Relaxed structures: P-1 HfZrO4(001) [baddeleyite (001)] on R-3 BaSnF6(10-10)

2 cells of HfZrO4(001) on 1 of BaSnF6(10-10), with [110] along [0001]; the film is strained by +1.1% and −0.4% in the plane and −0.4% along its normal. The learned potential PET-MAD placed the film on the substrate, for up to three pairs of terminations. DFT then relaxed up to 6 Å on each side of the interface, with the rest of the substrate held and the rest of the film rigid, and the same atoms of each slab alone.

The interface (9 Ba, 54 F, 16 Hf, 64 O, 9 Sn and 16 Zr atoms), relaxed in r2SCAN+rVV10:
168
Lattice="7.3183 0 0 0 7.32 0 0 0 56" pbc="T T F"
F 4.751 7.032 7.521
F 0.139 1.068 7.876
F 0.073 5.905 8.596
Sn 6.116 0.057 8.897
Ba 2.408 7.28 9.107
F 4.872 1.552 9.376
F 7.182 3.288 9.702
F 2.455 4.726 9.927
F 4.919 6.193 10.004
F 7.251 0.455 10.5
F 2.405 2.183 10.578
Sn 1.196 3.681 11.063
Ba 4.909 3.658 11.142
F 0.045 5.209 11.551
F 2.436 6.918 11.77
F 4.852 1.095 12.151
F 0.043 2.609 12.272
F 2.478 4.051 12.529
F 4.881 5.833 12.855
Ba 7.302 0.028 13.221
Sn 3.655 0.002 13.279
F 2.428 1.502 13.655
F 4.867 3.245 13.886
F 0.012 4.747 14.274
F 2.428 6.233 14.374
F 4.891 0.415 14.762
F 0.012 2.158 14.993
Ba 2.439 3.66 15.381
Sn 6.099 3.66 15.381
F 4.867 5.162 15.768
F 7.307 6.905 15.999
F 2.451 1.087 16.387
F 4.867 2.573 16.487
F 0.012 4.075 16.875
F 2.451 5.818 17.106
Sn 1.22 0 17.494
Ba 4.879 0 17.494
F 7.307 1.502 17.882
F 2.428 3.245 18.112
F 4.891 4.747 18.5
F 7.307 6.233 18.601
F 2.451 0.415 18.988
F 4.891 2.158 19.219
Ba 0 3.66 19.607
Sn 3.659 3.66 19.607
F 2.428 5.162 19.995
F 4.867 6.905 20.225
F 0.012 1.087 20.613
F 2.428 2.573 20.714
F 4.891 4.075 21.102
F 0.007 5.812 21.307
Ba 2.479 7.304 21.723
Sn 6.113 7.315 21.7
F 4.915 1.477 22.208
F 7.317 3.244 22.352
F 2.429 4.768 22.79
F 4.941 6.243 22.875
F 0.113 0.391 23.124
F 2.389 2.046 23.423
Sn 1.229 3.586 23.849
Ba 4.848 3.761 24.04
F 0.005 5.089 24.275
F 7.258 2.568 24.952
F 2.501 3.898 25.286
F 2.611 6.883 25.257
F 4.716 1.381 25.367
Ba 0.011 7.295 25.712
F 5.003 6.066 25.901
Sn 3.77 0.258 26.747
F 1.843 1.124 27.028
F 5.738 0.393 27.698
F 2.262 4.089 27.939
O 3.874 1.906 28.002
O 0.156 5.877 28.043
O 3.687 6.209 28.232
O 7.314 2.197 28.537
Hf 1.959 2.286 28.923
Hf 5.73 5.986 29.012
Zr 1.789 5.72 29.241
Zr 5.513 2.117 29.282
O 5.551 4.135 29.634
O 1.975 0.414 29.699
O 5.153 0.207 30.287
O 1.398 3.85 30.32
O 3.474 2.374 30.565
O 7.17 6.019 30.604
O 2.907 5.764 31.092
O 6.449 2.153 31.232
Zr 3.173 0.484 31.493
Zr 6.863 4.139 31.556
Hf 2.974 3.891 31.94
Hf 6.623 0.248 31.969
O 1.3 0.641 32.283
O 4.957 4.324 32.275
O 1.06 3.568 32.931
O 4.717 7.225 32.913
O 3.252 2.033 33.158
O 6.916 5.694 33.171
O 6.693 1.222 33.868
O 3.034 4.882 33.868
Hf 1.357 1.715 34.135
Hf 5.016 5.375 34.135
Zr 4.78 1.467 34.567
Zr 1.121 5.127 34.567
O 5.251 3.462 34.828
O 1.592 7.122 34.828
O 0.797 3.212 35.547
O 4.456 6.872 35.547
O 2.888 1.781 35.762
O 6.547 5.441 35.762
O 5.753 1.533 36.478
O 2.094 5.193 36.478
Zr 6.222 3.529 36.742
Zr 2.563 7.189 36.742
Hf 2.33 3.282 37.174
Hf 5.989 6.942 37.174
O 0.651 0.116 37.438
O 4.31 3.776 37.438
O 0.435 2.961 38.149
O 4.094 6.621 38.149
O 2.628 1.424 38.362
O 6.287 5.084 38.362
O 6.069 0.613 39.07
O 2.41 4.273 39.07
Hf 0.732 1.106 39.336
Hf 4.391 4.766 39.336
Zr 4.156 0.858 39.768
Zr 0.497 4.518 39.768
O 4.627 2.854 40.029
O 0.968 6.514 40.029
O 0.172 2.603 40.748
O 3.831 6.263 40.748
O 2.264 1.173 40.963
O 5.923 4.833 40.963
O 5.129 0.925 41.68
O 1.47 4.585 41.68
Zr 5.598 2.921 41.944
Zr 1.938 6.58 41.944
Hf 1.705 2.674 42.375
Hf 5.364 6.333 42.375
O 3.686 3.167 42.639
O 0.026 6.827 42.639
O 7.128 2.379 43.317
O 3.469 6.039 43.317
O 1.985 0.833 43.636
O 5.644 4.493 43.636
O 5.432 0.082 44.221
O 1.773 3.742 44.221
Hf 0.096 0.471 44.579
Hf 3.755 4.131 44.579
Zr 3.55 0.257 44.967
Zr 7.209 3.917 44.967
O 3.926 2.268 45.351
O 0.267 5.928 45.351
O 6.97 2.039 45.864
O 3.311 5.699 45.864
O 1.651 0.503 46.397
O 5.31 4.163 46.397
O 4.766 0.311 46.794
O 1.107 3.971 46.794
Zr 4.966 2.249 47.321
Zr 1.307 5.909 47.321
Hf 1.147 2.159 47.522
Hf 4.806 5.819 47.522
O 3.125 2.361 48.122
O 6.784 6.021 48.122
O 6.697 2.159 48.443
O 3.038 5.819 48.443

The strained slab of P-1 HfZrO4(001) [baddeleyite (001)] alone (16 Hf, 64 O and 16 Zr atoms), relaxed in r2SCAN+rVV10:
96
Lattice="7.3183 0 0 0 7.32 0 0 0 33.6" pbc="T T F"
O 3.694 2.244 6.611
O 0.037 5.903 6.611
O 7.258 2.03 6.964
O 3.601 5.691 6.964
Hf 1.936 2.25 7.535
Hf 5.597 5.91 7.535
Zr 5.415 2.162 7.745
Zr 1.758 5.821 7.745
O 1.972 0.441 8.253
O 5.631 4.101 8.253
O 5.067 0.242 8.668
O 1.408 3.902 8.668
O 3.419 2.377 9.181
O 7.078 6.037 9.181
O 6.443 2.146 9.721
O 2.785 5.805 9.72
Zr 3.184 0.493 10.085
Zr 6.843 4.154 10.085
Hf 6.637 0.28 10.479
Hf 2.978 3.94 10.479
O 1.295 0.673 10.824
O 4.954 4.333 10.825
O 1.083 3.573 11.421
O 4.742 7.233 11.421
O 3.262 2.03 11.731
O 6.921 5.69 11.731
O 6.702 1.24 12.413
O 3.043 4.899 12.413
Hf 1.365 1.732 12.68
Hf 5.024 5.392 12.68
Zr 4.789 1.484 13.111
Zr 1.13 5.144 13.111
O 5.26 3.48 13.373
O 1.601 7.14 13.373
O 0.805 3.23 14.092
O 4.465 6.89 14.092
O 2.897 1.799 14.307
O 6.556 5.459 14.307
O 5.762 1.551 15.023
O 2.103 5.211 15.023
Zr 6.231 3.547 15.287
Zr 2.571 7.207 15.287
Hf 2.338 3.3 15.718
Hf 5.997 6.96 15.718
O 0.659 0.134 15.982
O 4.319 3.794 15.982
O 0.443 2.979 16.694
O 4.103 6.639 16.694
O 2.636 1.442 16.906
O 6.295 5.102 16.906
O 6.077 0.631 17.614
O 2.418 4.291 17.614
Hf 0.741 1.123 17.881
Hf 4.4 4.784 17.881
Zr 4.164 0.875 18.312
Zr 0.505 4.535 18.312
O 4.635 2.872 18.574
O 0.976 6.531 18.574
O 0.181 2.621 19.293
O 3.84 6.281 19.293
O 2.272 1.19 19.508
O 5.931 4.851 19.508
O 5.137 0.942 20.224
O 1.478 4.602 20.224
Zr 5.606 2.938 20.488
Zr 1.947 6.598 20.488
Hf 1.714 2.691 20.919
Hf 5.373 6.351 20.919
O 3.694 3.185 21.183
O 0.035 6.845 21.183
O 7.136 2.397 21.861
O 3.477 6.057 21.861
O 1.994 0.851 22.18
O 5.653 4.51 22.18
O 5.441 0.1 22.766
O 1.781 3.76 22.766
Hf 0.104 0.489 23.123
Hf 3.764 4.149 23.123
Zr 3.558 0.274 23.511
Zr 7.218 3.934 23.511
O 3.935 2.286 23.895
O 0.276 5.946 23.895
O 6.979 2.057 24.409
O 3.32 5.717 24.409
O 1.659 0.52 24.941
O 5.318 4.181 24.941
O 4.774 0.329 25.338
O 1.115 3.989 25.338
Zr 4.975 2.266 25.865
Zr 1.316 5.926 25.865
Hf 1.155 2.177 26.067
Hf 4.815 5.837 26.067
O 3.133 2.378 26.667
O 6.793 6.038 26.667
O 6.705 2.176 26.988
O 3.046 5.837 26.988

The interface (9 Ba, 54 F, 16 Hf, 64 O, 9 Sn and 16 Zr atoms), relaxed in r2SCAN+rVV10:
168
Lattice="7.3183 0 0 0 7.32 0 0 0 56" pbc="T T F"
F 4.751 7.032 7.53
F 0.139 1.068 7.886
F 0.073 5.905 8.606
Sn 6.116 0.057 8.907
Ba 2.408 7.28 9.116
F 4.872 1.552 9.386
F 7.182 3.288 9.712
F 2.455 4.726 9.936
F 4.919 6.193 10.013
F 7.251 0.455 10.509
F 2.405 2.183 10.587
Sn 1.196 3.681 11.073
Ba 4.909 3.658 11.152
F 0.045 5.209 11.561
F 2.436 6.918 11.78
F 4.852 1.095 12.161
F 0.043 2.609 12.281
F 2.478 4.051 12.538
F 4.881 5.833 12.865
Ba 7.302 0.028 13.23
Sn 3.655 0.002 13.288
F 2.428 1.502 13.665
F 4.867 3.245 13.896
F 0.012 4.747 14.283
F 2.428 6.233 14.384
F 4.891 0.415 14.772
F 0.012 2.158 15.002
Ba 2.439 3.66 15.39
Sn 6.099 3.66 15.39
F 4.867 5.162 15.778
F 7.307 6.905 16.009
F 2.451 1.087 16.396
F 4.867 2.573 16.497
F 0.012 4.075 16.885
F 2.451 5.818 17.115
Sn 1.22 0 17.503
Ba 4.879 0 17.503
F 7.307 1.502 17.891
F 2.428 3.245 18.122
F 4.891 4.747 18.51
F 7.307 6.233 18.61
F 2.451 0.415 18.998
F 4.891 2.158 19.228
Ba 0 3.66 19.616
Sn 3.659 3.66 19.616
F 2.428 5.162 20.004
F 4.867 6.905 20.235
F 0.012 1.087 20.623
F 2.428 2.573 20.723
F 4.891 4.075 21.111
F 0.034 5.816 21.321
Sn 6.118 7.299 21.701
Ba 2.473 7.305 21.784
F 4.898 1.45 22.226
F 0.003 3.271 22.374
F 2.436 4.759 22.778
F 4.934 6.219 22.847
F 0.082 0.435 23.136
F 2.368 2.107 23.492
Sn 1.205 3.662 23.893
Ba 4.808 3.666 23.916
F 0.015 5.187 24.258
F 7.171 2.657 24.948
F 2.597 6.843 25.071
F 2.462 4.024 25.332
F 4.926 5.62 25.6
Ba 7.313 0.126 25.742
F 4.755 0.932 25.823
Sn 3.7 6.773 26.742
F 2.05 1.615 26.862
F 1.704 6.396 27.412
F 5.783 6.593 27.746
O 3.704 5.081 27.981
O 7.142 1.369 28.099
O 3.768 0.629 28.425
O 0.115 4.494 28.573
Zr 1.669 1.296 28.855
Zr 5.515 4.886 29.045
Hf 1.927 4.939 29.245
Hf 5.603 1.037 29.31
O 5.15 2.991 29.585
O 1.617 6.837 29.82
O 2.266 2.909 30.031
O 5.963 6.482 30.327
O 0.119 1.389 30.64
O 3.84 5.01 30.592
O 4.496 1.119 31.187
O 0.935 4.832 31.196
Hf 4.081 3.122 31.487
Hf 0.459 6.843 31.588
Zr 0.661 2.954 31.905
Zr 4.335 6.551 31.969
O 5.982 3.373 32.203
O 2.349 6.968 32.315
O 2.572 2.566 32.846
O 6.251 6.227 32.946
O 0.364 1.021 33.189
O 4.02 4.651 33.178
O 4.274 0.215 33.88
O 0.615 3.875 33.88
Zr 2.279 0.684 34.144
Zr 5.938 4.344 34.144
Hf 6.185 0.451 34.575
Hf 2.525 4.111 34.575
O 5.691 2.431 34.839
O 2.031 6.091 34.839
O 2.846 2.215 35.55
O 6.505 5.875 35.55
O 0.724 0.749 35.763
O 4.383 4.409 35.763
O 5.194 0.531 36.471
O 1.535 4.191 36.471
Hf 4.702 2.513 36.738
Hf 1.042 6.173 36.738
Zr 1.29 2.277 37.169
Zr 4.949 5.937 37.169
O 6.613 2.748 37.431
O 2.954 6.408 37.431
O 3.205 1.953 38.15
O 6.864 5.613 38.15
O 0.975 0.385 38.365
O 4.635 4.045 38.365
O 1.224 3.25 39.081
O 4.883 6.91 39.081
Zr 2.887 0.059 39.345
Zr 6.546 3.719 39.345
Hf 3.134 3.486 39.776
Hf 6.793 7.146 39.776
O 6.299 1.807 40.04
O 2.64 5.467 40.04
O 3.455 1.591 40.752
O 7.114 5.251 40.752
O 1.332 0.124 40.964
O 4.992 3.784 40.964
O 2.144 3.566 41.672
O 5.803 7.226 41.672
Hf 5.31 1.888 41.939
Hf 1.651 5.548 41.939
Zr 1.899 1.653 42.371
Zr 5.558 5.313 42.371
O 7.222 2.124 42.632
O 3.563 5.784 42.632
O 3.813 1.337 43.324
O 0.154 4.997 43.324
O 5.259 3.426 43.635
O 1.6 7.086 43.635
O 1.847 2.678 44.235
O 5.506 6.338 44.235
Zr 7.169 3.063 44.587
Zr 3.51 6.723 44.587
Hf 3.733 2.841 44.972
Hf 0.073 6.501 44.972
O 6.984 1.185 45.341
O 3.325 4.846 45.341
O 3.99 0.978 45.876
O 0.331 4.638 45.876
O 5.587 3.102 46.383
O 1.928 6.761 46.383
O 2.516 2.905 46.794
O 6.176 6.565 46.794
Hf 5.925 1.183 47.266
Hf 2.265 4.843 47.266
Zr 2.439 1.101 47.55
Zr 6.098 4.761 47.55
O 0.429 1.336 48.094
O 4.088 4.996 48.094
O 4.236 1.118 48.438
O 0.577 4.778 48.438

The strained slab of P-1 HfZrO4(001) [baddeleyite (001)] alone (16 Hf, 64 O and 16 Zr atoms), relaxed in r2SCAN+rVV10:
96
Lattice="7.3183 0 0 0 7.32 0 0 0 33.6" pbc="T T F"
O 7.251 1.206 6.623
O 3.591 4.866 6.623
O 3.752 0.979 6.979
O 0.092 4.64 6.979
Zr 1.727 1.228 7.504
Zr 5.385 4.888 7.504
Hf 5.568 1.145 7.796
Hf 1.908 4.805 7.796
O 5.324 3.082 8.259
O 1.665 6.742 8.259
O 2.254 2.888 8.678
O 5.913 6.548 8.678
O 0.202 1.348 9.181
O 3.861 5.008 9.181
O 4.526 1.146 9.728
O 0.867 4.805 9.728
Hf 4.108 3.146 10.085
Hf 0.449 6.806 10.085
Zr 0.669 2.923 10.474
Zr 4.329 6.583 10.474
O 5.994 3.313 10.818
O 2.335 6.973 10.817
O 2.583 2.559 11.422
O 6.242 6.219 11.422
O 0.365 0.992 11.732
O 4.024 4.652 11.732
O 4.276 0.206 12.423
O 0.616 3.866 12.423
Zr 2.28 0.675 12.687
Zr 5.939 4.335 12.687
Hf 6.186 0.442 13.118
Hf 2.527 4.102 13.118
O 5.692 2.422 13.383
O 2.033 6.082 13.383
O 2.848 2.206 14.094
O 6.507 5.866 14.094
O 0.726 0.739 14.306
O 4.385 4.399 14.306
O 5.196 0.522 15.015
O 1.537 4.182 15.015
Hf 4.703 2.503 15.281
Hf 1.044 6.163 15.281
Zr 1.292 2.268 15.713
Zr 4.951 5.928 15.713
O 6.615 2.739 15.974
O 2.956 6.399 15.974
O 3.206 1.944 16.693
O 6.865 5.604 16.693
O 0.977 0.376 16.908
O 4.636 4.036 16.908
O 1.225 3.241 17.625
O 4.884 6.901 17.625
Zr 2.889 0.05 17.889
Zr 6.548 3.71 17.889
Hf 3.136 3.477 18.32
Hf 6.795 7.137 18.32
O 6.301 1.798 18.584
O 2.642 5.458 18.584
O 3.457 1.582 19.295
O 7.116 5.242 19.295
O 1.334 0.115 19.508
O 4.993 3.775 19.508
O 2.146 3.557 20.216
O 5.805 7.217 20.216
Hf 5.312 1.879 20.482
Hf 1.653 5.539 20.482
Zr 1.901 1.644 20.914
Zr 5.56 5.304 20.914
O 7.224 2.115 21.175
O 3.564 5.775 21.175
O 3.815 1.328 21.867
O 0.155 4.988 21.867
O 5.26 3.417 22.178
O 1.601 7.077 22.178
O 1.849 2.669 22.778
O 5.508 6.329 22.778
Zr 7.171 3.054 23.131
Zr 3.512 6.714 23.131
Hf 3.734 2.832 23.516
Hf 0.075 6.492 23.516
O 6.985 1.177 23.884
O 3.326 4.837 23.884
O 3.992 0.969 24.419
O 0.332 4.629 24.419
O 5.589 3.092 24.926
O 1.93 6.752 24.926
O 2.518 2.896 25.337
O 6.177 6.556 25.337
Hf 5.926 1.174 25.81
Hf 2.267 4.833 25.81
Zr 2.441 1.092 26.094
Zr 6.1 4.752 26.094
O 0.431 1.327 26.638
O 4.09 4.987 26.638
O 4.237 1.109 26.981
O 0.578 4.769 26.981
